Relaxed structures: P42/nmc ZrO2(001) on F-43m InP(100)

5 cells of ZrO2(001) on 4 of InP(100), with [120] along [01-1]; the film is strained by +3.5% and +3.5% in the plane and −1.2% along its normal. The learned potential PET-MAD placed the film on the substrate, for up to three pairs of terminations. DFT then relaxed up to 6 Å on each side of the interface, with the rest of the substrate held and the rest of the film rigid, and the same atoms of each slab alone.

The interface (32 In, 70 O, 32 P and 35 Zr atoms), relaxed in r2SCAN+rVV10:
169
Lattice="0 8.3241 0 -8.3241 0 0 0 0 53.76" pbc="T T F"
In -0.001 0.005 6.51
In -4.163 4.167 6.51
P -4.161 1.784 6.716
P 0.001 2.387 6.718
P -8.323 5.946 6.716
P -4.161 6.549 6.718
In -6.242 2.08 8.271
In -2.084 2.08 8.272
In -6.246 6.242 8.272
In -2.08 6.242 8.271
P -6.236 4.16 9.759
P -2.088 4.161 9.759
P -6.25 8.323 9.759
P -2.074 8.322 9.759
In -4.162 0 11.222
In 0 0 11.222
In -4.162 4.162 11.222
In 0 4.162 11.222
P -4.162 2.081 12.694
P 0 2.081 12.694
P -4.162 6.243 12.694
P 0 6.243 12.694
In -6.243 2.081 14.165
In -2.081 2.081 14.165
In -6.243 6.243 14.165
In -2.081 6.243 14.165
P -6.243 0 15.637
P -2.081 0 15.637
P -6.243 4.162 15.637
P -2.081 4.162 15.637
In -4.162 0 17.108
In 0 0 17.108
In -4.162 4.162 17.108
In 0 4.162 17.108
P -4.162 2.081 18.58
P 0 2.081 18.58
P -4.162 6.243 18.58
P 0 6.243 18.58
In -6.243 2.081 20.051
In -2.081 2.081 20.051
In -6.243 6.243 20.051
In -2.081 6.243 20.051
P -6.243 0 21.523
P -2.081 0 21.523
P -6.243 4.162 21.523
P -2.081 4.162 21.523
In -4.162 0 22.994
In 0 0 22.994
In -4.162 4.162 22.994
In 0 4.162 22.994
P -4.126 2.067 24.424
P -0.078 2.101 24.421
P -0.009 6.232 24.504
P -4.12 6.256 24.541
In -6.278 2.035 25.763
In -2.101 2.183 25.993
In -6.251 6.141 26.001
In -2.03 6.304 26.114
P -6.892 0.034 27.386
P -5.623 3.966 27.376
P -2.058 0.174 27.592
P -2.026 4.176 27.604
In -4.492 0.241 27.741
In -7.975 3.746 28.099
O -0.071 2.108 29.646
O -7.154 5.045 29.722
O -1.94 6.565 29.785
O -4.978 0.135 29.889
O -3.735 3.194 29.877
Zr -6.938 0.973 30.438
Zr -5.349 4.256 30.438
Zr -2.005 2.645 30.547
Zr -0.345 5.953 30.683
Zr -3.421 7.544 30.745
O -5.939 2.514 31.333
O -4.308 5.768 31.345
O -7.59 7.581 31.325
O -2.372 0.832 31.476
O -0.973 4.17 31.466
O -8.011 1.514 32.338
O -6.448 4.819 32.344
O -3.02 3.117 32.439
O -1.438 6.523 32.462
O -4.537 8.049 32.509
Zr -6.953 3.068 33.237
Zr -0.295 8.139 33.243
Zr -3.592 1.4 33.305
Zr -1.967 4.694 33.31
Zr -5.31 6.325 33.279
O -5.406 2.043 34.149
O -7.099 7.062 34.122
O -2.076 0.36 34.221
O -0.411 3.675 34.184
O -3.771 5.325 34.175
O -8.029 0.948 35.001
O -3.039 2.592 35.032
O -6.359 4.281 34.996
O -1.398 5.872 35.038
O -4.744 7.526 35.045
Zr -1.514 1.486 35.96
Zr -4.844 3.151 35.96
Zr -8.174 4.816 35.96
Zr -3.179 6.481 35.96
Zr -6.509 8.146 35.96
O -5.673 1.485 36.959
O -0.679 3.15 36.959
O -4.008 4.814 36.959
O -7.338 6.479 36.959
O -2.344 8.144 36.959
O -8.171 0.651 37.53
O -3.176 2.316 37.53
O -6.506 3.98 37.53
O -1.512 5.645 37.53
O -4.841 7.31 37.53
Zr -4.01 0.653 38.531
Zr -7.339 2.318 38.531
Zr -2.345 3.983 38.531
Zr -5.675 5.648 38.531
Zr -0.68 7.312 38.531
O -5.675 1.484 39.531
O -0.68 3.149 39.531
O -4.01 4.814 39.531
O -7.34 6.479 39.531
O -2.345 8.144 39.531
O -8.171 0.654 40.101
O -3.176 2.318 40.101
O -6.506 3.983 40.101
O -1.512 5.648 40.101
O -4.841 7.313 40.101
Zr -1.514 1.486 41.1
Zr -4.844 3.151 41.1
Zr -8.174 4.816 41.1
Zr -3.179 6.481 41.1
Zr -6.509 8.146 41.1
O -5.668 1.481 42.058
O -0.673 3.146 42.058
O -4.003 4.811 42.058
O -7.333 6.476 42.058
O -2.338 8.141 42.058
O -8.168 0.648 42.736
O -3.173 2.313 42.736
O -6.503 3.978 42.736
O -1.508 5.643 42.736
O -4.838 7.307 42.736
Zr -4.014 0.657 43.69
Zr -7.343 2.321 43.69
Zr -2.349 3.986 43.69
Zr -5.679 5.651 43.69
Zr -0.684 7.316 43.69
O -5.69 1.462 44.606
O -0.695 3.127 44.606
O -4.025 4.792 44.606
O -7.355 6.457 44.606
O -2.36 8.121 44.606
O -8.196 0.613 45.424
O -3.201 2.278 45.424
O -6.531 3.942 45.424
O -1.536 5.607 45.424
O -4.866 7.272 45.424
Zr -1.536 1.448 46.291
Zr -4.866 3.113 46.291
Zr -8.195 4.778 46.291
Zr -3.201 6.442 46.291
Zr -6.531 8.107 46.291
O -5.701 1.449 47.182
O -0.706 3.114 47.182
O -4.036 4.778 47.182
O -7.366 6.443 47.182
O -2.371 8.108 47.182

The strained slab of P42/nmc ZrO2(001) alone (70 O and 35 Zr atoms), relaxed in r2SCAN+rVV10:
105
Lattice="0 8.3241 0 -8.3241 0 0 0 0 30.72" pbc="T T F"
O -5.315 0.19 6.622
O -0.32 1.855 6.622
O -3.65 3.52 6.622
O -6.98 5.184 6.622
O -1.985 6.849 6.622
Zr -7.05 1.056 7.456
Zr -2.055 2.721 7.456
Zr -5.385 4.386 7.456
Zr -0.39 6.05 7.456
Zr -3.72 7.715 7.456
O -2.635 0.928 8.265
O -5.965 2.593 8.265
O -0.97 4.258 8.265
O -4.3 5.923 8.265
O -7.629 7.587 8.265
O -8.018 1.528 9.341
O -3.024 3.193 9.341
O -6.353 4.858 9.341
O -1.359 6.522 9.341
O -4.689 8.188 9.341
Zr -3.594 1.433 10.186
Zr -6.923 3.098 10.186
Zr -1.929 4.762 10.186
Zr -5.259 6.427 10.186
Zr -0.264 8.092 10.186
O -2.068 0.383 11.07
O -5.397 2.048 11.07
O -0.403 3.713 11.07
O -3.733 5.378 11.07
O -7.062 7.042 11.07
O -8.035 0.907 11.957
O -3.041 2.572 11.957
O -6.37 4.236 11.957
O -1.376 5.901 11.957
O -4.705 7.566 11.957
Zr -1.522 1.446 12.888
Zr -4.851 3.111 12.888
Zr -8.181 4.776 12.888
Zr -3.187 6.441 12.888
Zr -6.516 8.106 12.888
O -5.681 1.445 13.887
O -0.686 3.11 13.887
O -4.016 4.774 13.887
O -7.346 6.439 13.887
O -2.351 8.104 13.887
O -8.178 0.611 14.459
O -3.184 2.276 14.459
O -6.514 3.941 14.459
O -1.519 5.605 14.459
O -4.849 7.27 14.459
Zr -4.017 0.613 15.459
Zr -7.347 2.278 15.459
Zr -2.352 3.943 15.459
Zr -5.682 5.608 15.459
Zr -0.688 7.272 15.459
O -5.682 1.444 16.459
O -0.688 3.109 16.459
O -4.018 4.774 16.459
O -7.347 6.439 16.459
O -2.353 8.104 16.459
O -8.178 0.614 17.029
O -3.184 2.279 17.029
O -6.514 3.943 17.029
O -1.519 5.608 17.029
O -4.849 7.273 17.029
Zr -1.522 1.446 18.028
Zr -4.851 3.111 18.028
Zr -8.181 4.776 18.028
Zr -3.187 6.441 18.028
Zr -6.516 8.106 18.028
O -5.675 1.441 18.986
O -0.681 3.106 18.986
O -4.011 4.771 18.986
O -7.34 6.436 18.986
O -2.346 8.101 18.986
O -8.175 0.608 19.664
O -3.181 2.273 19.664
O -6.51 3.938 19.664
O -1.516 5.603 19.664
O -4.846 7.268 19.664
Zr -4.021 0.617 20.618
Zr -7.351 2.281 20.618
Zr -2.357 3.946 20.618
Zr -5.686 5.611 20.618
Zr -0.692 7.276 20.618
O -5.697 1.422 21.534
O -0.703 3.087 21.534
O -4.032 4.752 21.534
O -7.362 6.417 21.534
O -2.368 8.082 21.534
O -8.203 0.573 22.352
O -3.209 2.238 22.352
O -6.538 3.903 22.352
O -1.544 5.567 22.352
O -4.873 7.232 22.352
Zr -1.544 1.408 23.218
Zr -4.873 3.073 23.218
Zr -8.203 4.738 23.218
Zr -3.208 6.403 23.218
Zr -6.538 8.067 23.218
O -5.708 1.409 24.11
O -0.714 3.074 24.11
O -4.043 4.738 24.11
O -7.373 6.403 24.11
O -2.379 8.068 24.11

The interface (32 In, 70 O, 32 P and 35 Zr atoms), relaxed in r2SCAN+rVV10:
169
Lattice="0 8.3241 0 -8.3241 0 0 0 0 56" pbc="T T F"
P -4.158 2.026 7.055
P -8.32 6.188 7.055
In -5.768 2.087 8.878
In -2.56 2.091 8.888
In -1.606 6.25 8.878
In -6.722 6.253 8.888
P -6.248 0.008 10.289
P -2.081 0.005 10.286
P -6.243 4.167 10.286
P -2.086 4.17 10.289
In -0.003 0.025 11.785
In -0.002 4.137 11.78
In -4.165 4.187 11.785
In -4.164 8.3 11.78
P -4.162 2.081 13.249
P 0 2.081 13.249
P -4.162 6.243 13.249
P 0 6.243 13.249
In -6.243 2.081 14.72
In -2.081 2.081 14.72
In -6.243 6.243 14.72
In -2.081 6.243 14.72
P -6.243 0 16.192
P -2.081 0 16.192
P -6.243 4.162 16.192
P -2.081 4.162 16.192
In -4.162 0 17.663
In 0 0 17.663
In -4.162 4.162 17.663
In 0 4.162 17.663
P -4.162 2.081 19.135
P 0 2.081 19.135
P -4.162 6.243 19.135
P 0 6.243 19.135
In -6.243 2.081 20.606
In -2.081 2.081 20.606
In -6.243 6.243 20.606
In -2.081 6.243 20.606
P -6.243 0 22.078
P -2.081 0 22.078
P -6.243 4.162 22.078
P -2.081 4.162 22.078
In -4.162 0 23.549
In 0 0 23.549
In -4.162 4.162 23.549
In 0 4.162 23.549
P -4.162 2.081 25.021
P 0 2.081 25.021
P -4.162 6.243 25.021
P 0 6.243 25.021
In -6.221 6.207 26.432
In -6.28 2.108 26.469
In -2.059 2.123 26.548
In -2.095 6.267 26.546
P -6.024 8.28 27.806
P -6.429 4.213 27.944
P -1.978 0.01 28.066
P -2.364 4.211 28.088
In -8.046 0.138 29.223
In -4.547 3.364 29.42
In -0.241 3.98 29.365
In -4.095 0.525 29.482
P -7.521 2.117 30.57
P -4.471 6.559 30.565
O -2.994 6.202 31.217
O -0.092 4.958 31.465
O -2.208 1.44 31.624
O -4.992 3.594 31.608
O -7.544 7.825 31.642
Zr -6.845 3.915 32.437
Zr -1.649 5.659 32.516
Zr -0.517 0.905 32.578
Zr -3.65 2.362 32.584
Zr -5.832 7.487 32.638
O -2.661 4.031 33.283
O -4.753 0.815 33.359
O -6.402 5.709 33.436
O -7.991 2.554 33.545
O -1.359 7.463 33.478
O -4.113 6.713 34.098
O -7.287 0.11 34.21
O -2.297 1.667 34.245
O -5.53 3.356 34.166
O -0.592 5.102 34.309
Zr -3.348 8.322 35.047
Zr -1.607 3.434 35.117
Zr -5.018 5.133 35.109
Zr -6.61 1.817 35.161
Zr -0.008 6.829 35.172
O -4.829 1.093 36.046
O -3.213 4.444 35.98
O -8.145 2.827 36.112
O -6.529 6.146 36.076
O -1.564 7.827 36.091
O -7.249 0.523 36.82
O -2.217 2.269 36.848
O -5.601 3.838 36.809
O -3.943 7.13 36.788
O -0.592 5.568 36.855
Zr -0.477 1.599 37.782
Zr -3.807 3.264 37.782
Zr -7.136 4.929 37.782
Zr -2.142 6.593 37.782
Zr -5.472 8.258 37.782
O -4.636 1.597 38.781
O -7.966 3.262 38.781
O -2.971 4.927 38.781
O -6.301 6.592 38.781
O -1.306 8.257 38.781
O -7.134 0.763 39.352
O -2.139 2.428 39.352
O -5.469 4.093 39.352
O -0.474 5.758 39.352
O -3.804 7.423 39.352
Zr -2.973 0.766 40.353
Zr -6.302 2.431 40.353
Zr -1.308 4.095 40.353
Zr -4.637 5.76 40.353
Zr -7.967 7.425 40.353
O -4.638 1.597 41.353
O -7.967 3.262 41.353
O -2.973 4.927 41.353
O -6.303 6.591 41.353
O -1.308 8.256 41.353
O -7.134 0.766 41.923
O -2.139 2.431 41.923
O -5.469 4.096 41.923
O -0.474 5.761 41.923
O -3.804 7.426 41.923
Zr -0.477 1.599 42.922
Zr -3.807 3.264 42.922
Zr -7.136 4.929 42.922
Zr -2.142 6.593 42.922
Zr -5.472 8.258 42.922
O -4.631 1.594 43.88
O -7.96 3.259 43.88
O -2.966 4.924 43.88
O -6.295 6.588 43.88
O -1.301 8.253 43.88
O -7.13 0.761 44.558
O -2.136 2.426 44.558
O -5.466 4.09 44.558
O -0.471 5.755 44.558
O -3.801 7.42 44.558
Zr -2.977 0.769 45.512
Zr -6.306 2.434 45.512
Zr -1.312 4.099 45.512
Zr -4.641 5.764 45.512
Zr -7.971 7.428 45.512
O -4.653 1.575 46.428
O -7.982 3.24 46.428
O -2.988 4.904 46.428
O -6.317 6.569 46.428
O -1.323 8.234 46.428
O -7.159 0.725 47.246
O -2.164 2.39 47.246
O -5.494 4.055 47.246
O -0.499 5.72 47.246
O -3.829 7.385 47.246
Zr -0.499 1.561 48.112
Zr -3.829 3.225 48.112
Zr -7.158 4.89 48.112
Zr -2.164 6.555 48.112
Zr -5.494 8.22 48.112
O -4.664 1.561 49.004
O -7.993 3.226 49.004
O -2.999 4.891 49.004
O -6.328 6.556 49.004
O -1.334 8.221 49.004
